Relaxed structures from a DFT study of the aqueous cleavage of the Si-C bond of SiF3-CH3 (a cluster model of a low-k organosilicate) by HF; 2 further explicit waters

They can include metastable forms and fragments. Learned potentials proposed many of the starting structures.

The reactants' complex (1 C, 4 F, 8 H, 2 O and 1 Si atoms, singlet), relaxed in B3LYP-D4 in a continuum of water:
16
pbc="F F F"
F 2.2 1.438 -1.289
Si 1.344 0.201 -0.733
F 1.006 0.616 0.777
F -0.033 0.278 -1.538
C 2.234 -1.371 -0.901
F -0.745 -1.873 0.488
O -2.571 -0.246 0.577
O -1.552 2.193 1.156
H 2.451 -1.562 -1.964
H 3.187 -1.319 -0.351
H 1.63 -2.197 -0.501
H -1.494 -1.212 0.543
H -3.216 -0.455 1.271
H -2.224 0.661 0.795
H -0.598 2.047 1.268
H -1.619 2.8 0.402

The products' complex (1 C, 4 F, 8 H, 2 O and 1 Si atoms, singlet), relaxed in B3LYP-D4 in a continuum of water:
16
pbc="F F F"
F 1.636 -0.494 -1.877
Si 1.561 -1.177 -0.406
F 2.304 -2.609 -0.226
F 0.116 -1.914 -0.775
C -0.895 1.924 -0.883
F 2.927 -0.354 0.087
O -1.612 -0.577 1.536
O 0.738 -0.447 0.925
H -1.386 2.678 -1.515
H -1.23 0.92 -1.179
H -1.155 2.101 0.171
H -1.919 -1.496 1.623
H -2.155 -0.182 0.832
H 0.196 1.994 -1.005
H 1.215 0.167 1.509
H -0.341 -0.533 1.184

An intermediate (1 C, 4 F, 8 H, 2 O and 1 Si atoms, singlet), relaxed in B3LYP-D4 in a continuum of water:
16
pbc="F F F"
F 2.026 -2.261 -0.527
Si 0.855 -1.4 0.232
F 0.841 -0.368 -1.232
F 1.089 -2.317 1.637
C -0.951 -1.771 0.023
F 1.34 -0.046 1.053
O -0.424 1.8 -1.348
O -0.086 2.38 1.047
H -1.125 -2.242 -0.958
H -1.344 -2.431 0.808
H -1.526 -0.83 0.031
H 0.058 0.904 -1.38
H -1.367 1.636 -1.532
H -0.326 2.127 -0.339
H 0.496 1.635 1.3
H 0.442 3.184 1.185
